Relaxed structures: Pnma BeAl2O4(101) on 4H SiC(11-20)

1 cell of BeAl2O4(101) on 1 of SiC(11-20), with [010] along [1-100]; the film is strained by −2.5% and −2.9% in the plane and +1.4% along its normal. The learned potential PET-MAD placed the film on the substrate, for up to three pairs of terminations. DFT then relaxed up to 6 Å on each side of the interface, with the rest of the substrate held and the rest of the film rigid, and the same atoms of each slab alone.

The interface (40 Al, 20 Be, 48 C, 80 O and 48 Si atoms), relaxed in r2SCAN+rVV10:
236
Lattice="5.3243 0 0 0 10.0628 0 0 0 51.84" pbc="T T F"
C 2.645 1.851 6.735
C 2.679 6.88 6.739
C 0.902 4.351 6.817
C 4.418 9.383 6.818
Si 2.85 0.123 6.977
Si 1.081 2.62 7.004
Si 2.468 5.153 6.98
Si 4.242 7.652 7.006
Si 3.545 2.509 8.226
Si 1.777 7.544 8.227
C 5.302 1.866 8.273
C 3.55 4.388 8.271
Si 5.302 5.022 8.252
C 0.02 6.898 8.273
C 1.769 9.423 8.27
Si 0.018 10.053 8.254
C 2.665 1.886 9.811
Si 0.885 2.518 9.841
C 0.871 4.41 9.823
Si 2.649 5.029 9.838
C 2.658 6.919 9.81
Si 4.438 7.549 9.842
C 4.45 9.441 9.826
Si 2.672 10.06 9.838
C 5.322 1.882 11.362
Si 3.547 2.513 11.355
C 3.547 4.406 11.359
Si 5.322 5.027 11.361
C 0.002 6.913 11.362
Si 1.776 7.545 11.355
C 1.777 9.437 11.359
Si 0.002 10.059 11.362
C 2.662 1.884 12.896
Si 0.887 2.515 12.896
C 0.887 4.407 12.896
Si 2.662 5.03 12.896
C 2.662 6.916 12.896
Si 4.437 7.546 12.896
C 4.437 9.438 12.896
Si 2.662 10.062 12.896
C 0 1.884 14.433
Si 3.549 2.515 14.433
C 3.549 4.407 14.433
Si 0 5.03 14.433
C 0 6.916 14.433
Si 1.775 7.546 14.433
C 1.775 9.438 14.433
Si 0 10.062 14.433
C 2.662 1.884 15.97
Si 0.887 2.515 15.97
C 0.887 4.407 15.97
Si 2.662 5.03 15.97
C 2.662 6.916 15.97
Si 4.437 7.546 15.97
C 4.437 9.438 15.97
Si 2.662 10.062 15.97
C 0 1.884 17.507
Si 3.549 2.515 17.507
C 3.549 4.407 17.507
Si 0 5.03 17.507
C 0 6.916 17.507
Si 1.775 7.546 17.507
C 1.775 9.438 17.507
Si 0 10.062 17.507
C 2.661 1.883 19.027
Si 2.664 5.027 19.045
C 2.669 6.909 19.041
C 4.434 9.442 19.045
Si 2.661 10.06 19.024
Si 0.888 2.52 19.051
C 0.884 4.416 19.074
Si 4.443 7.549 19.061
Si 3.565 2.516 20.536
C 1.763 9.426 20.523
Si 5.317 0.004 20.59
C 0.019 1.9 20.595
C 3.542 4.403 20.575
Si 5.319 5.038 20.639
C 5.32 6.927 20.631
Si 1.774 7.544 20.554
C 2.651 1.832 22.054
Si 2.659 4.985 22.146
C 2.701 6.862 22.121
C 4.402 9.46 22.131
Si 2.63 10.025 22.065
Si 0.927 2.55 22.162
C 0.889 4.436 22.231
Si 4.429 7.59 22.197
Si 3.787 2.522 23.29
Si 1.574 7.599 23.334
C 1.64 9.323 23.442
C 3.626 4.227 23.506
Si 5.302 0.092 23.671
C 0.096 1.922 23.66
Si 5.226 5.082 23.789
C 5.29 6.92 23.768
O 4.168 0.091 24.909
Be 2.628 9.72 24.899
Be 2.968 3.562 25.373
O 1.667 0.724 25.461
O 0.254 5.104 25.504
O 2.92 5.084 25.706
Al 0.42 1.997 25.755
Al 0.095 7.071 25.879
O 4.198 2.96 26.314
O 0.244 8.713 26.309
O 2.833 8.68 26.342
O 1.712 3.062 26.385
Al 1.603 4.827 26.863
Al 4.227 4.756 26.881
Al 4.223 9.732 26.853
Al 1.505 9.796 26.968
O 1.431 6.609 27.234
O 0.147 0.931 27.348
O 4.284 6.584 27.254
O 2.905 0.768 27.704
Al 2.852 7.573 27.938
Al 2.883 2.536 27.973
O 2.91 4.393 28.131
O 0.24 4.673 28.149
Be 0.214 6.33 28.265
O 1.626 8.921 28.621
O 4.131 8.894 28.584
Be 0.19 1.532 28.787
Be 2.902 9.834 29.015
O 1.464 2.446 29.205
O 4.28 2.463 29.226
Be 2.883 5.021 29.553
O 2.872 6.672 29.59
O 0.214 6.919 29.697
Al 0.218 3.809 29.819
Al 0.209 8.813 29.807
O 0.215 0.528 30.145
O 2.877 0.412 30.423
O 1.626 4.763 30.554
O 4.129 4.764 30.555
Al 1.546 1.558 30.926
Al 4.207 1.56 30.926
Al 1.545 6.588 30.924
Al 4.209 6.59 30.925
O 1.468 8.413 31.295
O 4.288 8.415 31.294
O 0.215 2.704 31.429
O 2.877 2.589 31.707
Al 2.877 9.37 32.02
Al 2.877 4.367 32.053
O 2.877 6.253 32.157
O 0.215 6.5 32.243
Be 0.215 8.142 32.305
O 1.617 0.671 32.617
O 4.138 0.671 32.618
Be 0.215 3.353 32.843
Be 2.877 1.586 33.061
O 1.476 4.269 33.285
O 4.278 4.269 33.284
Be 2.877 6.861 33.595
O 2.878 8.502 33.658
O 0.215 8.752 33.742
Al 0.215 0.575 33.848
Al 0.215 5.633 33.882
O 0.215 2.354 34.195
O 2.877 2.237 34.473
O 1.626 6.588 34.605
O 4.129 6.589 34.605
Al 1.546 3.383 34.977
Al 4.207 3.385 34.977
Al 1.545 8.413 34.975
Al 4.209 8.415 34.976
O 1.468 0.176 35.345
O 4.288 0.177 35.345
O 0.215 4.529 35.48
O 2.877 4.414 35.757
Al 2.877 1.132 36.071
Al 2.877 6.193 36.103
O 2.877 8.078 36.208
O 0.215 8.325 36.294
Be 0.215 9.968 36.355
O 1.617 2.497 36.668
O 4.138 2.497 36.668
Be 0.215 5.178 36.893
Be 2.877 3.411 37.111
O 1.476 6.094 37.335
O 4.278 6.095 37.335
Be 2.877 8.687 37.645
O 2.878 0.265 37.708
O 0.215 0.515 37.793
Al 0.215 2.401 37.899
Al 0.215 7.459 37.932
O 0.215 4.179 38.246
O 2.877 4.063 38.524
O 1.626 8.414 38.656
O 4.129 8.415 38.656
Al 1.545 0.176 39.026
Al 4.209 0.178 39.026
Al 1.546 5.209 39.027
Al 4.207 5.211 39.027
O 1.468 2.002 39.396
O 4.288 2.003 39.395
O 0.215 6.355 39.53
O 2.877 6.24 39.808
Al 2.877 2.959 40.136
Al 2.877 8.011 40.163
O 2.877 9.905 40.234
O 0.214 0.075 40.335
Be 0.215 1.724 40.422
O 1.625 4.327 40.728
O 4.128 4.327 40.728
Be 0.216 6.967 40.974
Be 2.877 5.286 41.138
O 1.485 7.888 41.386
O 4.269 7.888 41.386
Be 2.877 0.524 41.603
O 2.877 2.115 41.791
O 0.215 2.343 41.871
Al 0.214 4.197 41.912
Al 0.214 9.198 41.964
O 0.214 5.955 42.317
O 2.877 5.968 42.545
O 1.617 0.143 42.602
O 4.135 0.143 42.602
Al 1.547 1.946 43.174
Al 4.208 1.946 43.175
Al 1.484 7.024 43.182
Al 4.269 7.026 43.181
O 1.509 3.791 43.535
O 4.246 3.792 43.536
O 0.215 8.199 43.561
Al 2.876 9.812 43.818
Al 2.877 4.87 44.016
O 2.876 8.111 44.113
O 2.876 1.421 44.343
O 0.214 1.908 44.404
Be 0.215 3.442 44.359
O 1.662 6.044 44.79
O 4.092 6.044 44.788
Be 2.877 6.873 45.135

The strained slab of Pnma BeAl2O4(101) alone (40 Al, 20 Be and 80 O atoms), relaxed in r2SCAN+rVV10:
140
Lattice="5.3243 0 0 0 10.0628 0 0 0 33.6" pbc="T T F"
Be 2.888 0.206 6.713
O 1.54 0.798 6.905
O 4.236 0.798 6.905
Be 2.888 3.34 7.314
O 2.888 4.875 7.267
O 0.226 5.394 7.335
Al 0.226 1.861 7.569
O 0.226 8.75 7.849
O 2.888 8.869 7.842
Al 0.226 7.068 7.859
O 1.582 2.998 8.131
O 4.195 2.998 8.131
Al 1.553 4.837 8.485
Al 4.224 4.837 8.485
Al 1.531 9.805 8.533
Al 4.246 9.805 8.533
O 0.226 0.876 9.132
O 1.514 6.648 9.064
O 4.263 6.648 9.064
O 2.889 0.817 9.393
Al 2.889 2.58 9.746
O 2.889 4.438 9.802
Al 2.889 7.607 9.777
O 0.226 4.69 9.885
Be 0.226 6.272 10.062
O 1.641 8.941 10.278
O 4.136 8.941 10.278
Be 0.227 1.534 10.537
Be 2.889 9.899 10.7
O 1.482 2.466 10.959
O 4.296 2.466 10.959
Be 2.889 5.03 11.257
O 2.889 6.695 11.361
O 0.227 6.945 11.439
Al 0.227 3.827 11.541
Al 0.227 8.834 11.52
O 0.227 0.541 11.877
O 2.889 0.424 12.155
O 1.638 4.775 12.287
O 4.141 4.776 12.287
Al 1.558 1.57 12.658
Al 4.22 1.572 12.658
Al 1.557 6.6 12.657
Al 4.221 6.602 12.657
O 1.48 8.426 13.027
O 4.3 8.427 13.027
O 0.228 2.716 13.161
O 2.889 2.601 13.439
Al 2.889 4.38 13.785
Al 2.889 9.382 13.752
O 2.889 6.265 13.89
O 0.227 6.512 13.975
Be 0.227 8.155 14.037
O 1.629 0.684 14.35
O 4.15 0.684 14.35
Be 0.227 3.365 14.575
Be 2.889 1.598 14.793
O 1.488 4.281 15.017
O 4.29 4.282 15.017
Be 2.889 6.874 15.327
O 2.89 8.515 15.39
O 0.227 8.765 15.474
Al 0.228 0.588 15.581
Al 0.227 5.646 15.614
O 0.227 2.366 15.927
O 2.889 2.25 16.205
O 1.638 6.601 16.337
O 4.141 6.602 16.337
Al 1.558 3.396 16.709
Al 4.22 3.398 16.709
Al 1.557 8.426 16.707
Al 4.221 8.428 16.708
O 1.48 0.189 17.077
O 4.3 0.19 17.077
O 0.228 4.542 17.212
O 2.889 4.427 17.49
Al 2.889 1.145 17.803
Al 2.889 6.206 17.836
O 2.889 8.091 17.94
O 0.227 8.338 18.026
Be 0.227 9.98 18.088
O 1.629 2.51 18.4
O 4.15 2.51 18.401
Be 0.227 5.191 18.625
Be 2.889 3.424 18.843
O 1.488 6.107 19.067
O 4.29 6.107 19.067
O 2.89 0.278 19.44
Be 2.889 8.699 19.378
O 0.227 0.528 19.525
Al 0.228 2.414 19.631
Al 0.227 7.471 19.664
O 0.227 4.192 19.978
O 2.889 4.075 20.256
O 1.638 8.427 20.388
O 4.141 8.428 20.388
Al 1.557 0.189 20.758
Al 4.221 0.191 20.758
Al 1.558 5.222 20.76
Al 4.22 5.223 20.759
O 1.48 2.014 21.128
O 4.3 2.016 21.128
O 0.228 6.368 21.262
O 2.889 6.253 21.54
Al 2.889 2.972 21.868
Al 2.889 8.024 21.895
O 2.889 9.918 21.967
O 0.226 0.088 22.067
Be 0.227 1.737 22.154
O 1.637 4.34 22.46
O 4.14 4.339 22.46
Be 0.228 6.98 22.706
Be 2.889 5.298 22.87
O 1.497 7.901 23.119
O 4.281 7.901 23.118
Be 2.889 0.536 23.335
O 2.889 2.127 23.523
O 0.227 2.356 23.604
Al 0.226 4.21 23.644
Al 0.226 9.211 23.696
O 0.226 5.967 24.049
O 1.629 0.156 24.334
O 4.147 0.156 24.334
O 2.889 5.98 24.277
Al 1.559 1.958 24.906
Al 4.22 1.958 24.907
Al 1.496 7.037 24.914
Al 4.281 7.038 24.914
O 1.521 3.804 25.268
O 4.258 3.804 25.268
O 0.227 8.212 25.294
Al 2.888 9.825 25.551
Al 2.889 4.883 25.748
O 2.888 8.124 25.845
O 2.888 1.434 26.075
O 0.226 1.921 26.136
Be 0.227 3.455 26.091
O 1.674 6.056 26.522
O 4.104 6.057 26.52
Be 2.889 6.885 26.867
